Relaxed structures from a DFT study of these cases:
- HfI4 adsorbed on a full inhibitor layer of aniline (bound by aniline + OH* → C6H6N* + H2O; 4.2 per nm²) on amorphous HfO2 with 6.7 OH per nm²
- the reaction [C6H6N]* + HfI4 → I* + [C6H6N]HfI3 at a full inhibitor layer of aniline (bound by aniline + OH* → C6H6N* + H2O; 4.2 per nm²) on amorphous HfO2 with 6.7 OH per nm²
- the reaction O-H* + HfI4 → O-HfI3* + HI at a full inhibitor layer of aniline (bound by aniline + OH* → C6H6N* + H2O; 4.2 per nm²) on amorphous HfO2 with 6.7 OH per nm²
- HfI4 adsorbed on a full inhibitor layer of aniline (bound by aniline + OH* → C6H6N* + H2O; 4.2 per nm²), less one molecule per cell, on amorphous HfO2 with 6.7 OH per nm²
- the reaction [C6H6N]* + HfI4 → I* + [C6H6N]HfI3 at a full inhibitor layer of aniline (bound by aniline + OH* → C6H6N* + H2O; 4.2 per nm²), less one molecule per cell, on amorphous HfO2 with 6.7 OH per nm²
- the reaction O-H* + HfI4 → O-HfI3* + HI at a full inhibitor layer of aniline (bound by aniline + OH* → C6H6N* + H2O; 4.2 per nm²), less one molecule per cell, on amorphous HfO2 with 6.7 OH per nm²

They can include metastable forms and reference structures, such as a clean host or a free molecule. Learned potentials proposed many of the starting structures, and made any amorphous part.

A slab (C24H34Hf29I4N4O59), relaxed in r2SCAN+rVV10 with the first 49 atoms held:
154
Lattice="11.0452 0 0 -0.3012 10.8186 0 0 0 32.5" pbc="T T F"
H 3.936 6.808 6
O 4.147 7.473 6.655
H 0.503 1.544 7.021
H 2.618 3.776 7.005
O 1.034 0.885 7.479
O 1.971 3.436 7.627
H 6.892 8.544 7.691
O 1.544 9.102 7.869
O 9.528 8.735 8.066
Hf 3.057 7.979 8.209
H 4.377 10.627 8.22
O 2.018 6.307 8.3
O 4.565 9.685 8.312
O 6.901 8.257 8.61
Hf -0.088 9.996 8.559
O 10.165 4.413 8.75
Hf 2.333 1.742 8.914
O 4.261 1.958 8.916
Hf 1.026 4.792 8.981
H 6.879 6.044 8.958
O 9.872 0.572 9.287
O 6.962 5.309 9.578
O 7.571 2.533 9.751
Hf 8.725 8.243 9.782
O 1.72 0.124 9.932
Hf 5.617 9.168 10.042
O 1.548 3.061 10.13
Hf 8.717 4.309 10.109
O 3.958 7.954 10.117
Hf 5.618 2.347 10.356
O 9.403 6.454 10.389
O 10.53 9.066 10.431
O 5.564 0.263 10.567
Hf 8.797 1.012 10.78
O 7.66 9.826 10.836
O 0.983 5.385 10.872
O 5.046 4.194 10.951
O 6.887 7.56 10.973
O 9.74 2.813 11.216
Hf 6.206 5.764 11.69
O 1.466 8.172 11.661
Hf 0.733 10.249 11.7
Hf -0.152 6.857 11.828
Hf 0.517 3.438 11.92
O 7.726 4.499 11.956
O 4.279 2.079 12.061
O 6.846 1.814 12.203
Hf 3.387 7.977 12.179
O 5.192 9.052 12.168
O 9.965 0.187 12.264
O 0.999 1.494 12.352
O 4.177 6.125 12.353
Hf 5.157 0.296 12.645
O 10.283 5.036 12.591
O 2.788 10.193 12.551
Hf 4.042 3.954 12.817
O 9.398 8.109 12.8
Hf 7.374 8.689 12.761
O 2.069 4.026 13.15
O 6.749 6.886 13.478
O 6.701 10.458 13.51
Hf 7.481 3.154 13.568
O 5.807 4.333 13.613
O 0.436 9.91 13.729
O 0.387 6.87 13.905
Hf 10.78 1.071 13.989
O -0.048 3.155 14.216
O 2.984 8.112 14.239
O 8.853 1.756 14.302
O 4.458 0.035 14.56
Hf 10.243 5.147 14.576
O 3.866 2.815 14.804
O 8.293 4.697 14.829
Hf 10.139 8.617 14.752
Hf 2.229 10.09 14.772
O 6.49 1.905 14.946
O 7.925 8.747 14.89
H 5.722 4.943 14.984
O 1.585 1.226 15.075
Hf 1.874 3.36 15.111
Hf 7.897 0.157 15.173
O 3.186 5.218 15.179
Hf 7.48 6.655 15.389
Hf 1.896 6.831 15.366
O 9.616 10.54 15.377
O 9.495 6.824 15.593
O 0.751 5.044 15.83
Hf 4.848 1.494 15.911
O 5.834 5.381 15.907
O 0.946 8.623 15.868
O 6.524 0.159 16.718
H 7.593 3.372 16.658
N 3.116 10.672 16.856
Hf 4.154 4.924 16.968
O 2.594 3.461 17.137
O 3.081 6.779 17.116
H 3.869 10.017 17.08
H 0.857 0.556 17.215
N 6.954 7.37 17.305
H 9.501 8.119 17.484
H 6.316 10.419 17.513
N 5.147 2.916 17.655
C 7.583 3.184 17.722
H 6.063 7.05 17.672
H 2.115 3.171 17.923
H 9.695 3.426 17.924
H 3.117 7.353 17.886
C 2.816 0.287 18.056
C 1.477 0.7 18.09
C 7.462 8.36 18.121
C 8.826 8.698 18.103
H 4.426 2.642 18.324
C 6.37 2.929 18.369
C 8.764 3.225 18.446
N 4.667 5.481 18.933
H 10.404 9.861 18.93
C 6.64 9.069 19.024
C 9.34 9.665 18.951
H 5.59 8.801 19.096
H 4.602 0.074 19.244
C 3.57 0.415 19.236
C 0.948 1.298 19.228
H 10.953 1.603 19.219
H 5.429 4.839 19.153
I 0.107 5.908 19.306
H 2.728 7.327 19.523
C 6.376 2.733 19.755
C 8.764 3.035 19.824
C 8.518 10.352 19.838
C 7.164 10.041 19.868
C 4.655 6.419 19.953
C 3.635 7.375 20.115
H 5.436 2.552 20.268
C 3.028 0.995 20.376
C 1.718 1.467 20.375
H 9.686 3.092 20.389
H 9.228 0.285 20.501
C 7.563 2.788 20.473
H 6.503 10.55 20.561
H 6.513 5.721 20.784
C 5.713 6.449 20.884
C 3.715 8.345 21.109
H 2.922 9.078 21.186
H 3.635 1.08 21.271
H 1.301 1.935 21.259
H 7.545 2.637 21.547
Hf 0.256 6.307 21.938
C 5.764 7.396 21.891
C 4.773 8.368 22.005
I 0.129 8.915 22.469
H 6.601 7.389 22.58
H 4.821 9.118 22.785
I 2.396 5.089 22.955
I 9.151 5.199 23.062

A slab (C24H34Hf29I4N4O59), relaxed in r2SCAN+rVV10 with the first 49 atoms held:
154
Lattice="11.0452 0 0 -0.3012 10.8186 0 0 0 32.5" pbc="T T F"
H 3.936 6.808 6
O 4.147 7.473 6.655
H 0.503 1.544 7.021
H 2.618 3.776 7.005
O 1.034 0.885 7.479
O 1.971 3.436 7.627
H 6.892 8.544 7.691
O 1.544 9.102 7.869
O 9.528 8.735 8.066
Hf 3.057 7.979 8.209
H 4.377 10.627 8.22
O 2.018 6.307 8.3
O 4.565 9.685 8.312
O 6.901 8.257 8.61
Hf -0.088 9.996 8.559
O 10.165 4.413 8.75
Hf 2.333 1.742 8.914
O 4.261 1.958 8.916
Hf 1.026 4.792 8.981
H 6.879 6.044 8.958
O 9.872 0.572 9.287
O 6.962 5.309 9.578
O 7.571 2.533 9.751
Hf 8.725 8.243 9.782
O 1.72 0.124 9.932
Hf 5.617 9.168 10.042
O 1.548 3.061 10.13
Hf 8.717 4.309 10.109
O 3.958 7.954 10.117
Hf 5.618 2.347 10.356
O 9.403 6.454 10.389
O 10.53 9.066 10.431
O 5.564 0.263 10.567
Hf 8.797 1.012 10.78
O 7.66 9.826 10.836
O 0.983 5.385 10.872
O 5.046 4.194 10.951
O 6.887 7.56 10.973
O 9.74 2.813 11.216
Hf 6.206 5.764 11.69
O 1.466 8.172 11.661
Hf 0.733 10.249 11.7
Hf -0.152 6.857 11.828
Hf 0.517 3.438 11.92
O 7.726 4.499 11.956
O 4.279 2.079 12.061
O 6.846 1.814 12.203
Hf 3.387 7.977 12.179
O 5.192 9.052 12.168
O 9.964 0.188 12.265
O 0.999 1.494 12.352
O 4.177 6.125 12.354
Hf 5.157 0.296 12.644
O 10.283 5.036 12.591
O 2.788 10.193 12.55
Hf 4.042 3.953 12.818
O 9.398 8.109 12.8
Hf 7.374 8.689 12.761
O 2.068 4.026 13.15
O 6.748 6.886 13.477
O 6.701 10.459 13.51
Hf 7.482 3.154 13.567
O 5.807 4.333 13.613
O 0.437 9.911 13.73
O 0.387 6.871 13.905
Hf 10.78 1.072 13.989
O -0.048 3.156 14.217
O 2.983 8.112 14.239
O 8.853 1.756 14.302
O 4.457 0.034 14.559
Hf 10.242 5.148 14.576
O 3.866 2.814 14.801
O 8.293 4.698 14.829
Hf 10.139 8.617 14.752
Hf 2.229 10.091 14.772
O 6.49 1.905 14.945
O 7.924 8.747 14.89
H 5.724 4.941 14.983
O 1.584 1.226 15.076
Hf 1.874 3.362 15.111
Hf 7.897 0.157 15.173
O 3.185 5.216 15.179
Hf 7.478 6.656 15.388
Hf 1.896 6.831 15.368
O 9.616 10.54 15.377
O 9.493 6.826 15.594
O 0.75 5.045 15.831
Hf 4.847 1.494 15.91
O 5.835 5.38 15.906
O 0.945 8.622 15.869
O 6.522 0.16 16.717
H 7.596 3.364 16.651
N 3.117 10.672 16.854
Hf 4.157 4.922 16.968
O 2.595 3.462 17.136
O 3.088 6.779 17.114
H 3.871 10.017 17.073
H 0.865 0.575 17.227
N 6.943 7.379 17.301
H 9.48 8.159 17.458
H 6.31 10.417 17.51
N 5.151 2.915 17.653
C 7.587 3.183 17.716
H 6.056 7.051 17.67
H 2.121 3.16 17.92
H 9.698 3.438 17.916
H 3.128 7.356 17.883
C 2.825 0.287 18.059
C 1.49 0.71 18.101
C 7.445 8.373 18.113
C 8.804 8.73 18.082
H 4.431 2.64 18.324
C 6.375 2.93 18.365
C 8.768 3.235 18.439
N 4.664 5.473 18.936
C 9.314 9.703 18.924
H 10.377 9.91 18.893
C 6.623 9.071 19.026
H 5.577 8.792 19.109
H 4.616 0.056 19.236
C 3.586 0.405 19.234
C 0.971 1.305 19.245
H 10.978 1.617 19.244
H 5.431 4.838 19.162
I 0.03 5.983 19.293
H 2.698 7.285 19.505
C 6.382 2.739 19.752
C 8.768 3.054 19.819
C 8.494 10.38 19.82
C 7.144 10.051 19.864
C 4.635 6.414 19.953
C 3.6 7.355 20.102
H 5.443 2.554 20.265
C 3.054 0.982 20.38
C 1.748 1.462 20.389
H 9.691 3.119 20.384
H 9.2 0.318 20.478
C 7.569 2.802 20.469
H 6.484 10.551 20.564
H 6.498 5.747 20.804
C 5.685 6.464 20.892
C 3.656 8.331 21.091
H 2.851 9.052 21.159
H 3.667 1.058 21.272
H 1.337 1.925 21.278
H 7.552 2.656 21.543
Hf 0.158 6.363 21.929
C 5.714 7.417 21.893
C 4.708 8.376 21.994
I 0.066 8.969 22.478
H 6.545 7.427 22.589
H 4.738 9.13 22.771
I 2.29 5.138 22.953
I 9.055 5.254 23.052

A slab (C24H34Hf28N4O59), relaxed in r2SCAN+rVV10 with the first 49 atoms held:
149
Lattice="11.0452 0 0 -0.3012 10.8186 0 0 0 30" pbc="T T F"
H 3.936 6.808 6
O 4.147 7.473 6.655
H 0.503 1.544 7.021
H 2.618 3.776 7.005
O 1.034 0.885 7.479
O 1.971 3.436 7.627
H 6.892 8.544 7.691
O 1.544 9.102 7.87
O 9.528 8.735 8.066
Hf 3.057 7.979 8.209
H 4.377 10.627 8.22
O 2.018 6.307 8.3
O 4.565 9.685 8.312
O 6.901 8.257 8.61
Hf -0.088 9.996 8.559
O 10.165 4.413 8.75
Hf 2.333 1.742 8.914
O 4.261 1.958 8.916
Hf 1.026 4.792 8.981
H 6.879 6.044 8.958
O 9.872 0.572 9.287
O 6.962 5.309 9.578
O 7.571 2.533 9.751
Hf 8.725 8.243 9.782
O 1.72 0.124 9.932
Hf 5.617 9.168 10.042
O 1.548 3.061 10.13
Hf 8.717 4.309 10.109
O 3.958 7.954 10.117
Hf 5.618 2.347 10.356
O 9.403 6.454 10.389
O 10.53 9.066 10.431
O 5.564 0.263 10.567
Hf 8.797 1.012 10.78
O 7.66 9.826 10.836
O 0.983 5.385 10.872
O 5.046 4.194 10.951
O 6.887 7.56 10.973
O 9.74 2.813 11.216
Hf 6.206 5.764 11.69
O 1.466 8.172 11.661
Hf 0.733 10.249 11.7
Hf -0.152 6.857 11.828
Hf 0.517 3.438 11.92
O 7.726 4.499 11.956
O 4.279 2.079 12.061
O 6.846 1.814 12.203
Hf 3.387 7.977 12.179
O 5.192 9.052 12.168
O 9.966 0.186 12.263
O 1.001 1.494 12.352
O 4.178 6.126 12.354
Hf 5.156 0.296 12.646
O 10.283 5.037 12.591
O 2.79 10.193 12.554
Hf 4.045 3.953 12.818
O 9.398 8.109 12.803
Hf 7.373 8.689 12.762
O 2.07 4.025 13.146
O 6.749 6.886 13.478
O 6.701 10.458 13.512
Hf 7.482 3.155 13.567
O 5.81 4.336 13.613
O 0.438 9.911 13.729
O 0.386 6.869 13.906
Hf 10.778 1.07 13.986
O -0.05 3.155 14.208
O 2.988 8.112 14.242
O 8.853 1.756 14.3
O 4.46 0.043 14.563
Hf 10.245 5.149 14.577
O 3.874 2.816 14.792
O 8.294 4.706 14.822
Hf 10.141 8.617 14.752
Hf 2.231 10.091 14.772
O 7.92 8.744 14.895
O 6.497 1.91 14.956
H 5.719 4.95 14.985
O 1.58 1.227 15.077
Hf 1.874 3.356 15.098
Hf 7.896 0.159 15.175
O 3.185 5.213 15.173
Hf 7.482 6.658 15.39
Hf 1.898 6.828 15.368
O 9.614 10.538 15.374
O 9.497 6.828 15.601
O 0.754 5.035 15.828
Hf 4.851 1.504 15.918
O 5.83 5.388 15.908
O 0.947 8.622 15.865
H 7.616 3.471 16.625
O 6.526 0.163 16.723
N 3.121 10.675 16.853
Hf 4.15 4.903 16.961
H 3.869 10.006 17.05
O 2.617 3.422 17.117
O 3.05 6.751 17.131
H 0.916 0.71 17.249
N 6.935 7.352 17.315
H 9.45 8.225 17.491
H 6.294 10.414 17.511
N 5.205 2.92 17.661
C 7.622 3.344 17.698
H 6.036 7.031 17.658
H 2.216 3.003 17.888
H 9.704 3.806 17.875
H 2.973 7.234 17.964
C 2.843 0.25 18.077
C 1.533 0.747 18.138
C 7.401 8.355 18.134
C 8.744 8.772 18.105
H 4.507 2.652 18.356
C 6.432 3.031 18.361
C 8.797 3.539 18.411
C 9.196 9.797 18.92
H 10.243 10.071 18.874
N 4.504 5.412 18.971
C 6.547 9.015 19.046
H 5.517 8.678 19.13
H 4.304 10.662 19.245
C 3.596 0.244 19.263
C 1.035 1.289 19.319
H 0.019 1.671 19.332
H 5.389 4.997 19.262
H 1.991 6.255 19.397
C 6.464 2.894 19.756
C 8.818 3.423 19.797
C 8.339 10.45 19.801
C 7.014 10.035 19.867
C 4.076 6.278 19.965
C 2.734 6.7 20.051
H 5.546 2.65 20.284
H 8.998 0.437 20.429
C 3.083 0.765 20.443
H 9.732 3.6 20.352
C 1.805 1.314 20.477
C 7.644 3.091 20.462
H 6.33 10.512 20.563
H 6.008 6.447 20.893
C 4.972 6.769 20.933
C 2.336 7.626 21.009
H 1.299 7.941 21.039
H 3.692 0.744 21.34
H 1.41 1.734 21.394
H 7.638 2.993 21.542
C 4.56 7.673 21.897
C 3.243 8.126 21.934
H 5.28 8.036 22.622
H 2.926 8.842 22.682

A slab (C24H34Hf29I4N4O59), relaxed in r2SCAN+rVV10 with the first 49 atoms held:
154
Lattice="11.0452 0 0 -0.3012 10.8186 0 0 0 32.5" pbc="T T F"
H 3.936 6.808 6
O 4.147 7.473 6.655
H 0.503 1.544 7.021
H 2.618 3.776 7.005
O 1.034 0.885 7.479
O 1.971 3.436 7.627
H 6.892 8.544 7.691
O 1.544 9.102 7.869
O 9.528 8.735 8.066
Hf 3.057 7.979 8.209
H 4.377 10.627 8.22
O 2.018 6.307 8.3
O 4.565 9.685 8.312
O 6.901 8.257 8.61
Hf -0.088 9.996 8.559
O 10.165 4.413 8.75
Hf 2.333 1.742 8.914
O 4.261 1.958 8.916
Hf 1.026 4.792 8.981
H 6.879 6.044 8.958
O 9.872 0.572 9.287
O 6.962 5.309 9.578
O 7.571 2.533 9.751
Hf 8.725 8.243 9.782
O 1.72 0.124 9.932
Hf 5.617 9.168 10.042
O 1.548 3.061 10.13
Hf 8.717 4.309 10.109
O 3.958 7.954 10.117
Hf 5.618 2.347 10.356
O 9.403 6.454 10.389
O 10.53 9.066 10.431
O 5.564 0.263 10.567
Hf 8.797 1.012 10.78
O 7.66 9.826 10.836
O 0.983 5.385 10.872
O 5.046 4.194 10.951
O 6.887 7.56 10.973
O 9.74 2.813 11.216
Hf 6.206 5.764 11.69
O 1.466 8.172 11.661
Hf 0.733 10.249 11.7
Hf -0.152 6.857 11.828
Hf 0.517 3.438 11.92
O 7.726 4.499 11.956
O 4.279 2.079 12.061
O 6.846 1.814 12.203
Hf 3.387 7.977 12.179
O 5.192 9.052 12.168
O 9.986 0.172 12.24
O 4.156 6.11 12.329
O 0.995 1.489 12.353
O 2.811 10.166 12.545
Hf 5.156 0.302 12.636
O 10.299 5.032 12.598
Hf 4.004 4.002 12.731
O 9.409 8.086 12.78
Hf 7.359 8.684 12.775
O 2.086 3.827 13.195
O 6.706 6.881 13.486
O 6.662 10.455 13.535
Hf 7.446 3.127 13.617
O 5.72 4.229 13.621
O 0.46 9.924 13.708
O 0.437 6.815 13.935
Hf 10.802 1.082 13.978
O 8.865 1.726 14.183
O -0.047 3.179 14.292
O 3.049 8.12 14.26
O 4.382 0.292 14.505
Hf 10.184 5.137 14.583
O 8.251 4.724 14.718
Hf 10.165 8.593 14.714
Hf 2.252 10.141 14.742
O 7.928 8.753 14.853
H 5.705 4.882 14.973
O 1.615 1.215 15.117
O 6.6 1.917 15.146
O 3.035 5.171 15.097
Hf 7.941 0.158 15.157
Hf 1.879 3.354 15.241
O 9.638 10.506 15.305
Hf 7.429 6.674 15.43
Hf 1.961 6.897 15.405
O 3.884 2.895 15.456
O 9.454 6.849 15.538
O 0.96 8.668 15.818
O 5.802 5.31 15.889
O 0.58 5.082 16.046
Hf 4.973 1.328 16.143
H 4.128 9.592 16.562
N 3.403 10.295 16.737
O 6.623 0.001 16.752
Hf 4.15 4.64 16.93
O 3.177 6.578 17.117
N 6.728 7.531 17.22
H 9.048 8.931 17.207
H 11.011 0.529 17.367
O 2.201 3.791 17.375
H 6.393 10.136 17.435
I 10.075 1.862 17.582
H 5.957 6.979 17.6
H 1.766 0.798 17.92
H 3.182 7.093 17.935
N 4.582 2.47 17.952
Hf 0.558 4.652 18.124
I 8.742 4.856 18.102
C 3.01 10.161 18.084
H 3.581 2.426 18.153
C 8.519 8.931 18.152
H 7.193 2.184 18.255
C 7.318 8.215 18.279
C 2.253 0.097 18.586
H 6.074 4.846 18.56
H 4.569 8.781 18.583
N 5.128 5.21 18.695
I 0.593 7.222 18.982
C 3.715 9.335 18.961
H 10.066 10.039 19.125
C 6.647 2.088 19.187
C 5.262 2.231 19.174
C 9.102 9.56 19.245
C 6.738 8.187 19.563
H 5.84 7.604 19.717
H 2.869 5.867 19.914
C 1.578 10.806 19.919
C 4.955 5.395 20.063
H 1.054 0.584 20.29
C 3.369 9.258 20.303
C 7.324 1.845 20.374
H 8.405 1.751 20.365
C 4.564 2.133 20.379
H 3.489 2.277 20.387
C 8.507 9.531 20.496
H 6.998 4.962 20.598
C 3.71 5.755 20.584
C 7.313 8.832 20.642
I 0.669 3.568 20.675
C 2.282 9.978 20.785
C 6.02 5.248 20.968
H 3.94 8.62 20.966
H 8.972 10.023 21.341
C 6.623 1.726 21.566
C 5.24 1.873 21.56
H 6.829 8.768 21.61
H 1.998 9.908 21.827
C 3.525 5.96 21.943
C 5.833 5.453 22.324
H 2.537 6.225 22.304
H 7.15 1.536 22.493
H 4.681 1.806 22.486
C 4.585 5.814 22.829
H 6.674 5.324 22.996
H 4.443 5.968 23.891

A slab (C24H33Hf29I3N4O59), relaxed in r2SCAN+rVV10 with the first 49 atoms held:
152
Lattice="11.0452 0 0 -0.3012 10.8186 0 0 0 32.5" pbc="T T F"
H 3.936 6.808 6
O 4.147 7.473 6.655
H 0.503 1.544 7.021
H 2.618 3.776 7.005
O 1.034 0.885 7.479
O 1.971 3.436 7.627
H 6.892 8.544 7.691
O 1.544 9.102 7.869
O 9.528 8.735 8.066
Hf 3.057 7.979 8.209
H 4.377 10.627 8.22
O 2.018 6.307 8.3
O 4.565 9.685 8.312
O 6.901 8.257 8.61
Hf -0.088 9.996 8.559
O 10.165 4.413 8.75
Hf 2.333 1.742 8.914
O 4.261 1.958 8.916
Hf 1.026 4.792 8.981
H 6.879 6.044 8.958
O 9.872 0.572 9.287
O 6.962 5.309 9.578
O 7.571 2.533 9.751
Hf 8.725 8.243 9.782
O 1.72 0.124 9.932
Hf 5.617 9.168 10.042
O 1.548 3.061 10.13
Hf 8.717 4.309 10.109
O 3.958 7.954 10.117
Hf 5.618 2.347 10.356
O 9.403 6.454 10.389
O 10.53 9.066 10.431
O 5.564 0.263 10.567
Hf 8.797 1.012 10.78
O 7.66 9.826 10.836
O 0.983 5.385 10.872
O 5.046 4.194 10.951
O 6.887 7.56 10.973
O 9.74 2.813 11.216
Hf 6.206 5.764 11.69
O 1.466 8.172 11.661
Hf 0.733 10.249 11.7
Hf -0.152 6.857 11.828
Hf 0.517 3.438 11.92
O 7.726 4.499 11.956
O 4.279 2.079 12.061
O 6.846 1.814 12.203
Hf 3.387 7.977 12.179
O 5.192 9.052 12.168
O 9.983 0.182 12.242
O 1.012 1.495 12.349
O 4.164 6.119 12.34
O 2.796 10.175 12.538
Hf 5.171 0.3 12.637
O 10.272 5.045 12.59
Hf 4.038 3.969 12.791
O 9.405 8.097 12.79
Hf 7.364 8.701 12.769
O 2.083 4.009 13.193
O 6.713 6.896 13.472
Hf 7.46 3.133 13.593
O 5.784 4.313 13.601
O 6.676 10.462 13.556
O 0.437 9.905 13.716
O 0.417 6.828 13.919
Hf 10.771 1.069 13.974
O 8.843 1.718 14.231
O -0.047 3.161 14.17
O 3.003 8.133 14.264
O 4.413 0.161 14.516
Hf 10.185 5.097 14.569
Hf 10.129 8.611 14.736
Hf 2.241 10.1 14.738
O 8.256 4.696 14.778
O 7.923 8.746 14.853
O 6.534 1.944 15.045
O 3.888 2.909 15.021
H 5.746 4.848 15.026
O 1.604 1.222 15.071
Hf 1.88 3.275 15.139
Hf 7.916 0.157 15.215
O 3.195 5.369 15.225
O 9.627 10.531 15.323
Hf 7.438 6.643 15.373
Hf 1.856 6.876 15.368
O 9.456 6.809 15.537
O 0.672 5.093 15.916
O 5.859 5.257 15.949
O 0.937 8.645 15.857
Hf 4.896 1.429 16.006
O 6.504 0.172 16.745
H 3.982 9.741 16.761
N 3.242 10.449 16.775
Hf 4.114 4.752 16.947
O 2.322 3.616 17.139
H 9.218 8.64 17.056
N 6.839 7.474 17.198
I 9.95 2.772 17.44
O 2.397 6.263 17.509
H 6.237 10.433 17.546
H 1.545 1.156 17.593
H 6.005 7.064 17.616
C 8.538 9.117 17.744
N 4.655 2.67 17.823
Hf 0.854 4.696 18.011
C 7.296 8.512 17.98
C 2.574 10.347 18.014
H 3.701 2.455 18.125
H 7.191 3.453 18.072
H 2.487 6.95 18.189
C 1.85 0.421 18.327
H 9.983 10.569 18.288
H 5.93 5.25 18.398
C 9.001 10.175 18.507
N 4.99 5.597 18.619
H 3.726 8.681 18.741
C 5.473 2.551 18.984
C 6.774 3.044 18.989
C 2.919 9.376 18.961
I 10.4 6.727 19.112
C 6.544 9.03 19.054
H 5.606 8.561 19.317
C 1.212 0.359 19.558
C 8.245 10.676 19.557
H 0.42 1.065 19.775
C 7.019 10.08 19.833
H 7.244 5.901 19.944
C 5.098 6.064 19.93
H 8.905 0.682 20.157
H 3.943 1.589 20.152
C 4.948 1.998 20.155
C 7.517 3.051 20.163
H 8.518 3.467 20.157
C 2.282 9.328 20.194
H 2.994 6.376 20.267
I 1.636 3.774 20.491
C 6.367 6.164 20.525
C 1.274 10.231 20.503
C 3.989 6.455 20.684
H 6.414 10.436 20.657
H 2.586 8.586 20.916
C 5.696 2.007 21.324
C 6.978 2.546 21.339
H 0.773 10.188 21.462
C 6.516 6.615 21.824
C 4.144 6.895 21.993
H 5.266 1.597 22.23
H 7.511 6.686 22.248
H 7.551 2.573 22.257
C 5.402 6.981 22.574
H 3.264 7.162 22.568
H 5.513 7.328 23.594

A slab (C24H34Hf29I4N4O59), relaxed in r2SCAN+rVV10 with the first 49 atoms held:
154
Lattice="11.0452 0 0 -0.3012 10.8186 0 0 0 32.5" pbc="T T F"
H 3.936 6.808 6
O 4.147 7.473 6.655
H 0.503 1.544 7.021
H 2.618 3.776 7.005
O 1.034 0.885 7.479
O 1.971 3.436 7.627
H 6.892 8.544 7.691
O 1.544 9.102 7.869
O 9.528 8.735 8.066
Hf 3.057 7.979 8.209
H 4.377 10.627 8.22
O 2.018 6.307 8.3
O 4.565 9.685 8.312
O 6.901 8.257 8.61
Hf -0.088 9.996 8.559
O 10.165 4.413 8.75
Hf 2.333 1.742 8.914
O 4.261 1.958 8.916
Hf 1.026 4.792 8.981
H 6.879 6.044 8.958
O 9.872 0.572 9.287
O 6.962 5.309 9.578
O 7.571 2.533 9.751
Hf 8.725 8.243 9.782
O 1.72 0.124 9.932
Hf 5.617 9.168 10.042
O 1.548 3.061 10.13
Hf 8.717 4.309 10.109
O 3.958 7.954 10.117
Hf 5.618 2.347 10.356
O 9.403 6.454 10.389
O 10.53 9.066 10.431
O 5.564 0.263 10.567
Hf 8.797 1.012 10.78
O 7.66 9.826 10.836
O 0.983 5.385 10.872
O 5.046 4.194 10.951
O 6.887 7.56 10.973
O 9.74 2.813 11.216
Hf 6.206 5.764 11.69
O 1.466 8.172 11.661
Hf 0.733 10.249 11.7
Hf -0.152 6.857 11.828
Hf 0.517 3.438 11.92
O 7.726 4.499 11.956
O 4.279 2.079 12.061
O 6.846 1.814 12.203
Hf 3.387 7.977 12.179
O 5.192 9.052 12.168
O 9.976 0.197 12.256
O 1.014 1.506 12.37
O 4.174 6.125 12.36
Hf 5.178 0.306 12.645
O 10.281 5.038 12.593
O 2.776 10.182 12.555
Hf 4.04 3.938 12.812
O 9.395 8.107 12.784
Hf 7.368 8.692 12.758
O 2.066 4.093 13.183
O 6.729 6.891 13.48
O 6.706 10.463 13.505
Hf 7.45 3.167 13.582
O 5.781 4.341 13.638
O 0.429 9.906 13.729
O 0.378 6.879 13.912
Hf 10.765 1.077 13.995
O -0.052 3.156 14.215
O 2.979 8.087 14.239
O 8.835 1.765 14.305
O 4.444 0.032 14.536
Hf 10.228 5.152 14.577
O 3.822 2.77 14.728
Hf 10.121 8.609 14.733
O 8.266 4.71 14.826
Hf 2.221 10.081 14.755
O 6.454 1.881 14.922
O 7.924 8.749 14.857
O 1.555 1.213 15.123
Hf 1.868 3.339 15.117
Hf 7.89 0.156 15.18
H 5.574 5.01 15.21
O 9.606 10.539 15.349
O 3.2 5.159 15.416
Hf 7.439 6.662 15.388
Hf 1.888 6.842 15.39
O 9.456 6.824 15.578
O 0.751 5.056 15.81
Hf 4.813 1.496 15.886
O 0.945 8.6 15.874
O 5.746 5.455 16.088
H 7.385 3.665 16.518
O 6.489 0.126 16.701
H 3.962 9.92 16.836
N 3.193 10.593 16.797
O 3.16 6.96 17.132
H 9.457 8.479 17.148
O 2.541 3.397 17.163
Hf 4.008 4.95 17.201
N 6.949 7.555 17.239
H 1.193 0.92 17.524
C 7.512 3.217 17.487
H 9.628 3.53 17.486
H 6.305 10.459 17.531
H 6.071 7.239 17.633
N 5.082 2.915 17.67
H 2.323 2.767 17.865
H 2.849 7.5 17.87
C 8.841 8.93 17.911
C 8.778 3.152 18.052
C 7.534 8.455 18.099
C 2.727 10.788 18.107
C 6.403 2.763 18.196
C 1.832 0.656 18.361
H 4.455 2.532 18.382
H 0.618 4.353 18.557
H 10.462 10.098 18.626
C 9.438 9.801 18.806
H 4.423 9.841 19.018
C 0.538 5.308 19.06
H 9.44 5.319 19.093
C 6.859 8.924 19.249
C 3.49 10.363 19.203
C 8.952 2.681 19.347
N 3.009 5.397 19.335
C 10.343 5.849 19.368
C 1.695 5.98 19.45
H 3.645 6.202 19.399
C 6.596 2.192 19.451
H 5.87 8.534 19.462
C 1.451 0.932 19.672
H 9.924 2.717 19.824
H 0.523 1.462 19.85
I 6.046 5.555 19.886
H 5.743 1.814 20.003
C 7.851 2.196 20.038
C 8.775 10.21 19.953
C 10.237 7.05 20.061
C 1.582 7.236 20.059
C 7.478 9.758 20.167
H 9.261 7.438 20.323
H 2.479 7.785 20.333
C 0.338 7.76 20.379
C 3.093 10.628 20.506
H 9.566 0.035 20.671
C 2.223 0.517 20.751
H 0.276 8.719 20.879
H 7.96 1.831 21.051
H 6.935 10.053 21.059
H 3.707 10.288 21.333
Hf 3.645 4.91 21.425
H 1.922 0.751 21.764
I 1.217 3.932 22.216
I 5.017 2.921 22.672
I 3.9 7.049 23.043
